Relaxed structures from a DFT study of these cases:
- a 2-atom Pt cluster on TiN(111), with a full layer of F in the places of the next N
- a single Pt adatom on TiN(111), with a full layer of F in the places of the next N
- a 3-atom Pt cluster on TiN(111), with a full layer of F in the places of the next N

They can include metastable forms and reference structures, such as a clean host or a free molecule. Learned potentials proposed many of the starting structures, and made any amorphous part.

A slab (F12N36O12PtTi48), relaxed in r2SCAN+rVV10 with the first 48 atoms held:
109
Lattice="10.3475 0 0 -5.1737 8.9612 0 0 0 27.9" pbc="T T F"
O 1.725 0 2
O 6.898 0 2
O -0.862 1.494 2
O 4.311 1.494 2
O 1.725 2.987 2
O 6.898 2.987 2
O -0.862 4.481 2
O 4.311 4.481 2
O -3.449 5.974 2
O 1.725 5.974 2
O -0.862 7.468 2
O 4.311 7.468 2
Ti 3.449 0 2.95
Ti 8.623 0 2.95
Ti 0.862 1.494 2.95
Ti 6.036 1.494 2.95
Ti -1.725 2.987 2.95
Ti 3.449 2.987 2.95
Ti 0.862 4.481 2.95
Ti 6.036 4.481 2.95
Ti -1.725 5.974 2.95
Ti 3.449 5.974 2.95
Ti -4.312 7.468 2.95
Ti 0.862 7.468 2.95
N 0 0 4.17
N 5.174 0 4.17
N 2.587 1.494 4.17
N 7.761 1.494 4.17
N 0 2.987 4.17
N 5.174 2.987 4.17
N -2.587 4.481 4.17
N 2.587 4.481 4.17
N 0 5.974 4.17
N 5.174 5.974 4.17
N -2.587 7.468 4.17
N 2.587 7.468 4.17
Ti 1.725 0 5.389
Ti 6.898 0 5.389
Ti -0.862 1.494 5.389
Ti 4.311 1.494 5.389
Ti 1.725 2.987 5.389
Ti 6.898 2.987 5.389
Ti -0.862 4.481 5.389
Ti 4.311 4.481 5.389
Ti -3.449 5.974 5.389
Ti 1.725 5.974 5.389
Ti -0.862 7.468 5.389
Ti 4.311 7.468 5.389
N 3.459 0.005 6.62
N 8.625 0.007 6.622
N 0.869 1.501 6.625
N 6.039 1.497 6.631
N 3.452 2.99 6.631
N 8.613 2.985 6.625
N 0.858 4.48 6.612
N 6.036 4.477 6.634
N -1.736 5.969 6.629
N 3.45 5.967 6.614
N 0.854 7.471 6.623
N 6.038 7.461 6.612
Ti -0.009 2.997 7.843
Ti -2.589 7.484 7.84
Ti 2.592 7.459 7.828
Ti 5.178 0.017 7.882
Ti 2.599 1.49 7.877
Ti 7.754 1.49 7.88
Ti 5.176 2.975 7.87
Ti 2.571 4.492 7.868
Ti 7.758 4.467 7.906
Ti -0.012 5.96 7.863
Ti 5.163 5.981 7.873
Ti -5.151 8.956 7.855
N 1.744 0.005 9.028
N 1.719 5.955 9.037
N 4.321 7.454 9.031
N 6.887 0.027 9.108
N -0.857 1.5 9.079
N 4.338 1.503 9.133
N 1.76 3.004 9.105
N -0.892 4.472 9.059
N 4.302 4.499 9.074
N 6.871 5.957 9.123
N -0.874 7.455 9.085
N 6.889 2.966 9.152
Ti 0.897 1.478 10.144
Ti 0.793 4.497 10.149
Ti 0.896 7.424 10.133
Ti -4.309 7.532 10.144
Ti 3.484 8.907 10.135
Ti 3.424 0.003 10.161
Ti -1.723 3.029 10.237
Ti 3.526 3.028 10.25
Ti -1.751 5.922 10.231
Ti 3.412 6.022 10.171
Ti 6.018 1.526 10.338
Ti 5.998 4.44 10.3
F -0.081 8.717 11.346
F 0.018 0.029 11.4
F 7.983 1.387 11.357
F 2.589 1.504 11.419
F 0.084 2.935 11.385
F 2.393 4.574 11.36
F 0.051 6.018 11.401
F 5.121 6.22 11.371
F -2.611 7.535 11.39
F 2.575 7.492 11.425
F 4.614 3.912 11.64
F 5.724 1.924 12.091
Pt 7.731 4.45 12.081

A slab (F12N36O12PtTi48), relaxed in RPBE with the first 48 atoms held:
109
Lattice="10.3475 0 0 -5.1737 8.9612 0 0 0 27.9" pbc="T T F"
O 1.725 0 2
O 6.898 0 2
O -0.862 1.494 2
O 4.311 1.494 2
O 1.725 2.987 2
O 6.898 2.987 2
O -0.862 4.481 2
O 4.311 4.481 2
O -3.449 5.974 2
O 1.725 5.974 2
O -0.862 7.468 2
O 4.311 7.468 2
Ti 3.449 0 2.95
Ti 8.623 0 2.95
Ti 0.862 1.494 2.95
Ti 6.036 1.494 2.95
Ti -1.725 2.987 2.95
Ti 3.449 2.987 2.95
Ti 0.862 4.481 2.95
Ti 6.036 4.481 2.95
Ti -1.725 5.974 2.95
Ti 3.449 5.974 2.95
Ti -4.312 7.468 2.95
Ti 0.862 7.468 2.95
N 0 0 4.17
N 5.174 0 4.17
N 2.587 1.494 4.17
N 7.761 1.494 4.17
N 0 2.987 4.17
N 5.174 2.987 4.17
N -2.587 4.481 4.17
N 2.587 4.481 4.17
N 0 5.974 4.17
N 5.174 5.974 4.17
N -2.587 7.468 4.17
N 2.587 7.468 4.17
Ti 1.725 0 5.389
Ti 6.898 0 5.389
Ti -0.862 1.494 5.389
Ti 4.311 1.494 5.389
Ti 1.725 2.987 5.389
Ti 6.898 2.987 5.389
Ti -0.862 4.481 5.389
Ti 4.311 4.481 5.389
Ti -3.449 5.974 5.389
Ti 1.725 5.974 5.389
Ti -0.862 7.468 5.389
Ti 4.311 7.468 5.389
N 0.858 4.48 6.645
N 3.451 5.969 6.648
N 6.038 7.461 6.645
N 3.458 0.004 6.655
N 8.624 0.008 6.656
N 0.87 1.5 6.658
N 6.04 1.497 6.665
N 3.454 2.99 6.664
N 8.615 2.985 6.659
N 6.036 4.477 6.667
N -1.735 5.969 6.662
N 0.855 7.473 6.657
Ti 5.18 0.021 7.938
Ti 2.602 1.491 7.928
Ti 7.755 1.494 7.941
Ti -0.011 2.996 7.894
Ti 5.179 2.975 7.926
Ti 2.572 4.49 7.919
Ti -0.012 5.962 7.911
Ti 5.165 5.977 7.927
Ti -2.587 7.482 7.891
Ti 2.592 7.459 7.877
Ti -5.151 8.955 7.902
Ti 7.757 4.467 7.954
N 1.741 0.006 9.102
N -0.891 4.474 9.133
N 1.72 5.958 9.109
N 4.321 7.457 9.103
N 6.889 0.026 9.192
N -0.855 1.5 9.155
N 4.341 1.506 9.218
N 1.757 3.004 9.177
N 6.887 2.968 9.232
N 4.304 4.499 9.155
N 6.873 5.958 9.198
N -0.874 7.456 9.159
Ti 0.896 1.482 10.239
Ti 0.801 4.498 10.243
Ti 0.891 7.423 10.229
Ti -4.31 7.527 10.24
Ti 3.486 8.913 10.231
Ti 3.423 -0.001 10.255
Ti -1.727 3.036 10.339
Ti 3.52 3.027 10.338
Ti -1.755 5.918 10.33
Ti 3.414 6.026 10.266
Ti 6.014 4.442 10.399
Ti 6.022 1.527 10.453
F 0.032 0.032 11.543
F 8.026 1.382 11.512
F 0.095 2.938 11.531
F 2.377 4.589 11.513
F 0.052 6.011 11.545
F 5.11 6.247 11.527
F -2.619 7.546 11.537
F -0.106 8.675 11.495
F 2.591 1.504 11.565
F 2.572 7.494 11.568
F 4.621 3.885 11.765
F 5.738 1.876 12.238
Pt 7.738 4.463 12.233

A slab (F12N36O12PtTi48), relaxed in PBEsol with the first 48 atoms held:
109
Lattice="10.3475 0 0 -5.1737 8.9612 0 0 0 27.9" pbc="T T F"
O 1.725 0 2
O 6.898 0 2
O -0.862 1.494 2
O 4.311 1.494 2
O 1.725 2.987 2
O 6.898 2.987 2
O -0.862 4.481 2
O 4.311 4.481 2
O -3.449 5.974 2
O 1.725 5.974 2
O -0.862 7.468 2
O 4.311 7.468 2
Ti 3.449 0 2.95
Ti 8.623 0 2.95
Ti 0.862 1.494 2.95
Ti 6.036 1.494 2.95
Ti -1.725 2.987 2.95
Ti 3.449 2.987 2.95
Ti 0.862 4.481 2.95
Ti 6.036 4.481 2.95
Ti -1.725 5.974 2.95
Ti 3.449 5.974 2.95
Ti -4.312 7.468 2.95
Ti 0.862 7.468 2.95
N 0 0 4.17
N 5.174 0 4.17
N 2.587 1.494 4.17
N 7.761 1.494 4.17
N 0 2.987 4.17
N 5.174 2.987 4.17
N -2.587 4.481 4.17
N 2.587 4.481 4.17
N 0 5.974 4.17
N 5.174 5.974 4.17
N -2.587 7.468 4.17
N 2.587 7.468 4.17
Ti 1.725 0 5.389
Ti 6.898 0 5.389
Ti -0.862 1.494 5.389
Ti 4.311 1.494 5.389
Ti 1.725 2.987 5.389
Ti 6.898 2.987 5.389
Ti -0.862 4.481 5.389
Ti 4.311 4.481 5.389
Ti -3.449 5.974 5.389
Ti 1.725 5.974 5.389
Ti -0.862 7.468 5.389
Ti 4.311 7.468 5.389
N 3.458 0.004 6.608
N 8.625 0.008 6.608
N 0.871 1.5 6.611
N 6.039 1.496 6.619
N 3.454 2.989 6.617
N 8.615 2.985 6.612
N 0.858 4.481 6.599
N 6.036 4.476 6.62
N -1.735 5.968 6.615
N 3.45 5.97 6.601
N -4.309 7.462 6.598
N 0.854 7.472 6.609
Ti -0.003 2.995 7.822
Ti 5.176 2.977 7.85
Ti 2.574 4.49 7.84
Ti -0.011 5.962 7.837
Ti 5.167 5.981 7.845
Ti -2.59 7.477 7.821
Ti 2.59 7.463 7.809
Ti -5.152 8.957 7.83
Ti 5.177 0.016 7.861
Ti 2.605 1.491 7.853
Ti 7.756 1.493 7.858
Ti 7.755 4.465 7.877
N 1.742 0.007 9.002
N -0.855 1.499 9.043
N -0.892 4.475 9.031
N 4.304 4.499 9.034
N 1.719 5.958 9.006
N -0.873 7.455 9.049
N 4.323 7.456 9.001
N 6.892 0.022 9.078
N 4.342 1.508 9.113
N 1.754 3.005 9.065
N 6.884 2.967 9.126
N 6.873 5.957 9.085
Ti 0.894 1.486 10.102
Ti 0.803 4.497 10.106
Ti 3.42 6.016 10.118
Ti 0.885 7.425 10.092
Ti -4.306 7.52 10.102
Ti 3.488 8.917 10.092
Ti -1.745 8.956 10.119
Ti -1.719 3.019 10.188
Ti 3.497 3.032 10.183
Ti 6.006 4.457 10.237
Ti -1.751 5.933 10.18
Ti 6.036 1.502 10.282
F 8.011 1.387 11.333
F 0.086 2.943 11.348
F 2.403 4.577 11.326
F 5.116 6.21 11.337
F -0.092 8.698 11.322
F 0.025 0.024 11.352
F 2.588 1.5 11.372
F 0.051 6.007 11.358
F -2.614 7.535 11.355
F 2.58 7.484 11.369
F 4.632 3.868 11.564
F 5.751 1.9 12.03
Pt 7.735 4.455 12.018

A slab (F12N36O12Pt2Ti48), relaxed in r2SCAN+rVV10 with the first 48 atoms held:
110
Lattice="10.3475 0 0 -5.1737 8.9612 0 0 0 27.9" pbc="T T F"
O 1.725 0 2
O 6.898 0 2
O -0.862 1.494 2
O 4.311 1.494 2
O 1.725 2.987 2
O 6.898 2.987 2
O -0.862 4.481 2
O 4.311 4.481 2
O -3.449 5.974 2
O 1.725 5.974 2
O -0.862 7.468 2
O 4.311 7.468 2
Ti 3.449 0 2.95
Ti 8.623 0 2.95
Ti 0.862 1.494 2.95
Ti 6.036 1.494 2.95
Ti -1.725 2.987 2.95
Ti 3.449 2.987 2.95
Ti 0.862 4.481 2.95
Ti 6.036 4.481 2.95
Ti -1.725 5.974 2.95
Ti 3.449 5.974 2.95
Ti -4.312 7.468 2.95
Ti 0.862 7.468 2.95
N 0 0 4.17
N 5.174 0 4.17
N 2.587 1.494 4.17
N 7.761 1.494 4.17
N 0 2.987 4.17
N 5.174 2.987 4.17
N -2.587 4.481 4.17
N 2.587 4.481 4.17
N 0 5.974 4.17
N 5.174 5.974 4.17
N -2.587 7.468 4.17
N 2.587 7.468 4.17
Ti 1.725 0 5.389
Ti 6.898 0 5.389
Ti -0.862 1.494 5.389
Ti 4.311 1.494 5.389
Ti 1.725 2.987 5.389
Ti 6.898 2.987 5.389
Ti -0.862 4.481 5.389
Ti 4.311 4.481 5.389
Ti -3.449 5.974 5.389
Ti 1.725 5.974 5.389
Ti -0.862 7.468 5.389
Ti 4.311 7.468 5.389
N 8.639 0.023 6.611
N 0.863 1.5 6.625
N 6.039 1.496 6.621
N -1.723 2.992 6.631
N 3.448 2.988 6.622
N 0.854 4.482 6.614
N 6.015 4.481 6.611
N -1.724 5.97 6.63
N 3.446 5.974 6.623
N 0.863 7.462 6.624
N 6.036 7.465 6.622
N -1.707 8.938 6.609
Ti 2.612 1.446 7.81
Ti 7.711 4.481 7.841
Ti 2.611 7.514 7.812
Ti 0.015 0.004 7.876
Ti 5.191 -0.001 7.872
Ti 7.759 1.497 7.878
Ti 0.021 3.023 7.902
Ti 5.171 2.98 7.872
Ti 2.535 4.481 7.892
Ti 0.017 5.941 7.903
Ti 5.168 5.982 7.876
Ti -2.593 7.465 7.873
N 1.731 2.971 9.03
N 1.725 5.987 9.037
N 1.724 0.004 9.061
N -0.852 1.508 9.119
N 4.311 1.506 9.077
N 6.906 2.994 9.086
N -0.888 4.482 9.081
N 4.298 4.481 9.08
N -3.445 5.973 9.079
N -0.856 7.458 9.109
N 4.305 7.451 9.082
N 1.724 8.957 9.063
Ti 0.936 1.534 10.139
Ti 3.37 3.009 10.142
Ti 0.925 7.43 10.139
Ti 3.436 0.027 10.156
Ti 6.049 1.498 10.171
Ti -1.738 3.064 10.197
Ti 6.087 4.489 10.209
Ti -1.745 5.902 10.201
Ti 3.358 5.946 10.153
Ti -4.303 7.469 10.171
Ti 3.433 8.929 10.16
F 0.004 0.02 11.376
F 7.773 1.405 11.398
F 2.6 1.507 11.435
F 5.115 2.973 11.374
F 2.675 4.456 11.36
F 5.108 5.991 11.372
F 2.589 7.452 11.432
F -2.578 7.554 11.4
F 0.001 8.952 11.372
F 0.162 2.924 11.521
F 0.01 6.098 11.485
Pt -2.5 4.446 12.166
Ti 0.108 4.493 12.73
F 1.486 5.199 13.588
Pt -1.24 4.048 14.398

A slab (F12N36O12Pt2Ti48), relaxed in RPBE with the first 48 atoms held:
110
Lattice="10.3475 0 0 -5.1737 8.9612 0 0 0 27.9" pbc="T T F"
O 1.725 0 2
O 6.898 0 2
O -0.862 1.494 2
O 4.311 1.494 2
O 1.725 2.987 2
O 6.898 2.987 2
O -0.862 4.481 2
O 4.311 4.481 2
O -3.449 5.974 2
O 1.725 5.974 2
O -0.862 7.468 2
O 4.311 7.468 2
Ti 3.449 0 2.95
Ti 8.623 0 2.95
Ti 0.862 1.494 2.95
Ti 6.036 1.494 2.95
Ti -1.725 2.987 2.95
Ti 3.449 2.987 2.95
Ti 0.862 4.481 2.95
Ti 6.036 4.481 2.95
Ti -1.725 5.974 2.95
Ti 3.449 5.974 2.95
Ti -4.312 7.468 2.95
Ti 0.862 7.468 2.95
N 0 0 4.17
N 5.174 0 4.17
N 2.587 1.494 4.17
N 7.761 1.494 4.17
N 0 2.987 4.17
N 5.174 2.987 4.17
N -2.587 4.481 4.17
N 2.587 4.481 4.17
N 0 5.974 4.17
N 5.174 5.974 4.17
N -2.587 7.468 4.17
N 2.587 7.468 4.17
Ti 1.725 0 5.389
Ti 6.898 0 5.389
Ti -0.862 1.494 5.389
Ti 4.311 1.494 5.389
Ti 1.725 2.987 5.389
Ti 6.898 2.987 5.389
Ti -0.862 4.481 5.389
Ti 4.311 4.481 5.389
Ti -3.449 5.974 5.389
Ti 1.725 5.974 5.389
Ti -0.862 7.468 5.389
Ti 4.311 7.468 5.389
N 8.638 0.022 6.645
N 0.852 4.481 6.646
N 6.016 4.481 6.644
N -1.709 8.939 6.644
N 0.863 1.5 6.659
N 6.04 1.495 6.656
N -1.724 2.991 6.665
N 3.448 2.986 6.655
N -1.725 5.971 6.664
N 3.447 5.975 6.655
N -4.31 7.467 6.656
N 0.863 7.462 6.658
Ti 0.016 0.004 7.927
Ti 2.61 1.45 7.865
Ti 7.759 1.498 7.931
Ti 5.171 2.979 7.923
Ti 2.537 4.481 7.938
Ti 7.713 4.482 7.891
Ti 5.169 5.984 7.925
Ti -2.591 7.464 7.929
Ti 2.61 7.512 7.866
Ti 0.018 8.96 7.924
Ti 0.015 3.02 7.956
Ti 0.013 5.942 7.954
N 1.723 0.01 9.142
N 1.726 2.981 9.11
N 1.722 5.979 9.112
N 1.723 8.952 9.144
N -0.851 1.51 9.201
N 4.311 1.505 9.154
N 6.905 2.993 9.162
N -0.885 4.481 9.159
N 4.297 4.481 9.152
N -3.442 5.974 9.157
N -0.855 7.455 9.191
N 4.308 7.454 9.157
Ti 0.936 1.543 10.239
Ti 3.369 3.012 10.237
Ti 3.36 5.947 10.242
Ti 0.923 7.415 10.237
Ti 3.436 0.025 10.254
Ti 6.048 1.493 10.268
Ti -1.745 3.073 10.299
Ti 6.087 4.491 10.299
Ti -1.739 5.89 10.307
Ti -4.302 7.471 10.27
Ti 3.434 8.932 10.256
F 0.001 0.016 11.527
F 7.766 1.389 11.548
F 5.123 2.965 11.521
F 2.714 4.467 11.499
F 5.115 6.001 11.52
F -0.001 8.953 11.524
F 2.6 1.512 11.581
F 2.586 7.447 11.576
F -2.585 7.568 11.551
F 0.162 2.937 11.72
F 0.02 6.059 11.651
Pt -2.544 4.447 12.33
Ti 0.025 4.465 13.016
F 1.43 5.117 13.917
Pt -1.392 4.008 14.666

A slab (F12N36O12Pt2Ti48), relaxed in PBEsol with the first 48 atoms held:
110
Lattice="10.3475 0 0 -5.1737 8.9612 0 0 0 27.9" pbc="T T F"
O 1.725 0 2
O 6.898 0 2
O -0.862 1.494 2
O 4.311 1.494 2
O 1.725 2.987 2
O 6.898 2.987 2
O -0.862 4.481 2
O 4.311 4.481 2
O -3.449 5.974 2
O 1.725 5.974 2
O -0.862 7.468 2
O 4.311 7.468 2
Ti 3.449 0 2.95
Ti 8.623 0 2.95
Ti 0.862 1.494 2.95
Ti 6.036 1.494 2.95
Ti -1.725 2.987 2.95
Ti 3.449 2.987 2.95
Ti 0.862 4.481 2.95
Ti 6.036 4.481 2.95
Ti -1.725 5.974 2.95
Ti 3.449 5.974 2.95
Ti -4.312 7.468 2.95
Ti 0.862 7.468 2.95
N 0 0 4.17
N 5.174 0 4.17
N 2.587 1.494 4.17
N 7.761 1.494 4.17
N 0 2.987 4.17
N 5.174 2.987 4.17
N -2.587 4.481 4.17
N 2.587 4.481 4.17
N 0 5.974 4.17
N 5.174 5.974 4.17
N -2.587 7.468 4.17
N 2.587 7.468 4.17
Ti 1.725 0 5.389
Ti 6.898 0 5.389
Ti -0.862 1.494 5.389
Ti 4.311 1.494 5.389
Ti 1.725 2.987 5.389
Ti 6.898 2.987 5.389
Ti -0.862 4.481 5.389
Ti 4.311 4.481 5.389
Ti -3.449 5.974 5.389
Ti 1.725 5.974 5.389
Ti -0.862 7.468 5.389
Ti 4.311 7.468 5.389
N 8.639 0.022 6.599
N 0.863 1.5 6.612
N 6.039 1.495 6.609
N -1.723 2.991 6.617
N 3.447 2.987 6.609
N 0.853 4.481 6.604
N 6.014 4.481 6.597
N -1.723 5.971 6.616
N 3.446 5.974 6.609
N -4.31 7.467 6.609
N 0.863 7.461 6.611
N -1.708 8.939 6.598
Ti 2.611 1.452 7.793
Ti 5.17 2.98 7.846
Ti 7.714 4.482 7.812
Ti 5.168 5.983 7.849
Ti 2.61 7.509 7.794
Ti 0.016 8.957 7.849
Ti 0.014 0.007 7.852
Ti 7.761 1.497 7.853
Ti 0.019 3.019 7.878
Ti 2.537 4.48 7.864
Ti 0.016 5.944 7.877
Ti -2.588 7.464 7.85
N 1.727 0.005 9.033
N 4.312 1.502 9.043
N 1.73 2.974 9.012
N 6.903 2.994 9.05
N 4.297 4.481 9.038
N -3.447 5.972 9.045
N 1.726 5.986 9.016
N 4.308 7.456 9.046
N 1.726 8.956 9.034
N -0.851 1.512 9.083
N -0.891 4.481 9.054
N -0.854 7.453 9.074
Ti 3.445 0.015 10.11
Ti 0.923 1.528 10.096
Ti 6.046 1.495 10.127
Ti 3.385 3.013 10.097
Ti -1.75 3.057 10.148
Ti 3.379 5.945 10.102
Ti 0.913 7.434 10.095
Ti -4.304 7.47 10.128
Ti 3.443 8.941 10.113
Ti 6.07 4.489 10.153
Ti -1.749 5.907 10.154
F 0.003 0.014 11.343
F 5.123 2.968 11.337
F 2.725 4.464 11.318
F 5.117 5.996 11.337
F 0.001 8.954 11.34
F 7.767 1.403 11.359
F 2.6 1.505 11.374
F 2.589 7.452 11.371
F -2.583 7.555 11.361
F 0.152 2.911 11.511
F 0.006 6.093 11.466
Pt -2.521 4.451 12.1
Ti 0.063 4.482 12.691
F 1.469 5.092 13.573
Pt -1.317 4.106 14.351

A slab (F12N36O12Pt3Ti48, net moment 0.9 μB), relaxed in r2SCAN+rVV10 with the first 48 atoms held:
111
Lattice="10.3475 0 0 -5.1737 8.9612 0 0 0 27.9" pbc="T T F"
O 1.725 0 2
O 6.898 0 2
O -0.862 1.494 2
O 4.311 1.494 2
O 1.725 2.987 2
O 6.898 2.987 2
O -0.862 4.481 2
O 4.311 4.481 2
O -3.449 5.974 2
O 1.725 5.974 2
O -0.862 7.468 2
O 4.311 7.468 2
Ti 3.449 0 2.95
Ti 8.623 0 2.95
Ti 0.862 1.494 2.95
Ti 6.036 1.494 2.95
Ti -1.725 2.987 2.95
Ti 3.449 2.987 2.95
Ti 0.862 4.481 2.95
Ti 6.036 4.481 2.95
Ti -1.725 5.974 2.95
Ti 3.449 5.974 2.95
Ti -4.312 7.468 2.95
Ti 0.862 7.468 2.95
N 0 0 4.17
N 5.174 0 4.17
N 2.587 1.494 4.17
N 7.761 1.494 4.17
N 0 2.987 4.17
N 5.174 2.987 4.17
N -2.587 4.481 4.17
N 2.587 4.481 4.17
N 0 5.974 4.17
N 5.174 5.974 4.17
N -2.587 7.468 4.17
N 2.587 7.468 4.17
Ti 1.725 0 5.389
Ti 6.898 0 5.389
Ti -0.862 1.494 5.389
Ti 4.311 1.494 5.389
Ti 1.725 2.987 5.389
Ti 6.898 2.987 5.389
Ti -0.862 4.481 5.389
Ti 4.311 4.481 5.389
Ti -3.449 5.974 5.389
Ti 1.725 5.974 5.389
Ti -0.862 7.468 5.389
Ti 4.311 7.468 5.389
N 8.615 0.025 6.591
N 0.869 1.492 6.62
N 6.029 1.496 6.623
N -1.726 2.994 6.624
N 3.448 2.983 6.617
N 0.865 4.462 6.593
N 6.023 4.505 6.597
N -1.725 5.976 6.623
N 3.451 5.975 6.618
N -4.305 7.471 6.629
N 0.854 7.466 6.615
N -1.713 8.942 6.607
Ti 10.307 0.005 7.815
Ti 5.189 3.025 7.824
Ti 7.712 4.49 7.835
Ti 0.034 5.904 7.848
Ti 2.596 7.515 7.787
Ti 2.631 1.424 7.863
Ti 7.749 1.504 7.876
Ti 0.03 3.003 7.882
Ti 2.544 4.473 7.878
Ti 5.167 5.998 7.892
Ti -2.565 7.5 7.922
Ti -0.035 8.954 7.905
N 1.736 2.96 9.029
N -0.89 4.478 9.041
N 1.731 5.99 8.998
N 1.704 0.009 9.074
N -0.862 1.503 9.083
N 4.305 1.52 9.078
N 6.897 3.005 9.073
N 4.312 4.483 9.074
N -3.438 5.992 9.11
N -0.823 7.421 9.057
N 4.323 7.461 9.091
N 1.707 8.959 9.068
Ti 0.882 1.511 10.103
Ti 5.998 1.525 10.12
Ti 3.396 3.022 10.106
Ti 3.351 5.943 10.138
Ti -1.677 5.965 10.15
Ti 0.893 7.398 10.089
Ti 3.442 8.933 10.141
Ti -1.718 3.069 10.174
Ti 6.096 4.486 10.23
Ti -4.218 7.535 10.227
F 5.05 5.986 11.34
F 10.29 0.063 11.383
F 7.749 1.415 11.358
F 0.035 2.938 11.389
F 5.085 2.936 11.406
F 2.684 4.477 11.369
F 0.219 5.919 11.357
F 2.566 7.461 11.398
F 5.29 0.005 11.502
F 2.515 1.616 11.502
Pt -2.534 4.505 12.179
Pt -2.525 7.156 12.329
Ti 3.572 0.236 12.368
Ti 0.018 4.524 12.796
F 1.061 3.553 13.857
F 3.75 0.717 14.046
Pt -1.39 5.723 14.243

A slab (F12N36O12Pt3Ti48, net moment 0.6 μB), relaxed in RPBE with the first 48 atoms held:
111
Lattice="10.3475 0 0 -5.1737 8.9612 0 0 0 27.9" pbc="T T F"
O 1.725 0 2
O 6.898 0 2
O -0.862 1.494 2
O 4.311 1.494 2
O 1.725 2.987 2
O 6.898 2.987 2
O -0.862 4.481 2
O 4.311 4.481 2
O -3.449 5.974 2
O 1.725 5.974 2
O -0.862 7.468 2
O 4.311 7.468 2
Ti 3.449 0 2.95
Ti 8.623 0 2.95
Ti 0.862 1.494 2.95
Ti 6.036 1.494 2.95
Ti -1.725 2.987 2.95
Ti 3.449 2.987 2.95
Ti 0.862 4.481 2.95
Ti 6.036 4.481 2.95
Ti -1.725 5.974 2.95
Ti 3.449 5.974 2.95
Ti -4.312 7.468 2.95
Ti 0.862 7.468 2.95
N 0 0 4.17
N 5.174 0 4.17
N 2.587 1.494 4.17
N 7.761 1.494 4.17
N 0 2.987 4.17
N 5.174 2.987 4.17
N -2.587 4.481 4.17
N 2.587 4.481 4.17
N 0 5.974 4.17
N 5.174 5.974 4.17
N -2.587 7.468 4.17
N 2.587 7.468 4.17
Ti 1.725 0 5.389
Ti 6.898 0 5.389
Ti -0.862 1.494 5.389
Ti 4.311 1.494 5.389
Ti 1.725 2.987 5.389
Ti 6.898 2.987 5.389
Ti -0.862 4.481 5.389
Ti 4.311 4.481 5.389
Ti -3.449 5.974 5.389
Ti 1.725 5.974 5.389
Ti -0.862 7.468 5.389
Ti 4.311 7.468 5.389
N 8.615 0.023 6.626
N 3.448 2.984 6.649
N 0.863 4.462 6.628
N 6.024 4.505 6.628
N -1.714 8.942 6.64
N 0.868 1.491 6.654
N 6.031 1.494 6.658
N -1.727 2.992 6.659
N -1.726 5.976 6.658
N 3.45 5.977 6.653
N -4.306 7.471 6.663
N 0.854 7.464 6.651
Ti 2.591 7.512 7.845
Ti 10.312 0.003 7.87
Ti 2.628 1.429 7.914
Ti 7.751 1.504 7.931
Ti 0.026 3 7.938
Ti 5.19 3.022 7.868
Ti 2.544 4.476 7.925
Ti 7.716 4.487 7.883
Ti 0.021 5.906 7.909
Ti 5.165 6.002 7.944
Ti -2.564 7.496 7.976
Ti -0.032 8.949 7.954
N 4.306 1.516 9.141
N 1.735 2.963 9.11
N 6.897 2.999 9.146
N -0.887 4.481 9.127
N 4.308 4.483 9.143
N 1.722 5.983 9.086
N -0.831 7.426 9.145
N 1.715 0.011 9.156
N -0.86 1.506 9.165
N -3.439 5.993 9.182
N 4.322 7.463 9.171
N 1.701 8.954 9.158
Ti 0.884 1.508 10.199
Ti 5.984 1.528 10.213
Ti 3.409 3.018 10.191
Ti 3.353 5.942 10.234
Ti 0.883 7.387 10.189
Ti 3.447 8.936 10.241
Ti -1.714 3.077 10.272
Ti 6.088 4.484 10.301
Ti -1.698 5.967 10.255
Ti -4.217 7.538 10.321
F 10.297 0.06 11.541
F 7.739 1.406 11.509
F 2.725 4.469 11.501
F 5.051 5.981 11.491
F 2.566 7.463 11.546
F 0.01 2.947 11.563
F 5.091 2.927 11.556
F 0.236 5.925 11.589
F 5.225 0.048 11.703
F 2.543 1.583 11.673
Pt -2.583 4.476 12.37
Pt -2.555 7.143 12.535
Ti 3.547 0.242 12.685
Ti -0.089 4.556 13.037
F 1.01 3.6 14.089
F 3.685 0.706 14.399
Pt -1.459 5.664 14.55
